Relaxed surfaces of Ti3GeO (Cmcm)

Miller indices refer to the conventional cell with roughly a = 3.2 Å, b = 10.6 Å, c = 8.1 Å. A slab's termination, or an adsorbate's site, needn't be the most stable one. Unless it was free, the lattice is the bulk crystal's, which may come from another functional.

A (130) slab (10 Ge, 10 O and 30 Ti atoms), relaxed in r2SCAN:
50
Lattice="7.0784 0 0 0 7.9895 0 0 0 25.1988" pbc="T T F"
Ge 1.949 5.992 7.177
Ti 6.895 4.465 7.775
Ti 4.468 5.992 7.767
Ti 6.895 7.519 7.775
O 4.832 0.016 7.869
O 4.832 3.978 7.869
Ge 0.749 1.997 7.979
Ti 2.805 0.387 8.195
Ti 2.805 3.607 8.195
Ti 5.232 1.997 8.321
Ti 2.269 5.992 9.84
Ge 6.775 5.992 9.755
Ti 4.751 4.372 10.06
Ti 4.751 7.613 10.06
O 2.64 0.016 10.242
O 2.64 3.978 10.242
Ti 0.558 0.435 10.39
Ti 0.558 3.559 10.39
Ti 3.075 1.997 10.6
Ge 5.645 1.997 10.809
Ge 4.619 5.992 12.071
Ti 0.11 5.992 12.278
Ti 2.576 4.408 12.359
Ti 2.576 7.577 12.359
O 0.471 0 12.599
O 0.471 3.995 12.599
Ti 5.445 0.413 12.84
Ti 5.445 3.582 12.84
Ti 0.832 1.997 12.921
Ge 3.402 1.997 13.128
Ge 2.376 5.992 14.39
Ti 4.946 5.992 14.599
Ti 0.384 4.43 14.808
Ti 0.384 7.554 14.808
O 5.381 4.011 14.957
O 5.381 7.973 14.957
Ti 3.27 0.377 15.139
Ti 3.27 3.618 15.139
Ge 1.246 1.997 15.444
Ti 5.751 1.997 15.359
Ti 2.789 5.992 16.878
Ti 5.215 4.382 17.003
Ti 5.215 7.602 17.003
Ge 0.193 5.992 17.219
O 3.188 4.011 17.33
O 3.188 7.973 17.33
Ti 1.126 0.471 17.424
Ti 3.552 1.997 17.431
Ti 1.126 3.524 17.424
Ge 6.072 1.997 18.022

A (131) slab (10 Ge, 10 O and 30 Ti atoms), relaxed in r2SCAN with the first 20 atoms held:
50
Lattice="7.0784 0 0 2.2024 8.3291 0 0 0 25.4222" pbc="T T F"
Ti 7.922 7.485 10.836
Ti 7.467 1.621 10.966
Ge 3.409 7.43 11.021
O 5.347 1.17 11.067
Ge 2.409 3.239 11.113
Ti 3.228 0.719 11.168
Ti 4.975 3.184 11.297
Ti 7.467 4.678 11.866
O 5.347 5.002 12.196
Ti 3.228 5.326 12.526
Ti 5.719 6.819 13.095
Ti 5.264 0.956 13.224
O 3.145 0.505 13.325
Ge 8.285 6.765 13.28
Ti 1.025 0.054 13.426
Ge 7.285 2.574 13.371
Ti 2.772 2.519 13.556
Ti 5.264 4.012 14.125
O 3.145 4.337 14.454
Ti 8.104 4.661 14.784
Ti 4.477 6.04 7.581
O 2.597 6.499 7.743
Ti 7.756 6.751 8.213
Ge 5.619 8.241 8.296
Ge 4.643 3.768 8.64
Ti 3.052 8.219 8.688
O 7.497 1.867 8.781
Ti 2.471 2.297 8.794
Ti 5.48 1.33 9
Ti 7.152 3.823 9.171
Ti 2.594 5.293 9.501
O 7.502 5.672 9.951
Ti 5.415 6.037 10.136
Ti 3.512 6.127 15.391
Ti 3.023 0.308 15.521
Ge 6.077 6.101 15.519
O 3.135 8.167 15.548
Ge 5.056 1.952 15.606
Ti 8.097 7.76 15.656
Ti 0.584 1.902 15.926
Ti 3.036 3.301 16.478
O 8.043 3.727 16.711
Ti 5.966 4.033 16.966
Ti 8.384 5.55 17.422
Ti 2.952 7.831 17.581
Ti 5.907 7.022 17.845
Ti 5.162 1.09 17.881
O 7.988 7.494 17.908
Ge 3.83 5.36 17.979
Ge 2.638 1.114 18.075
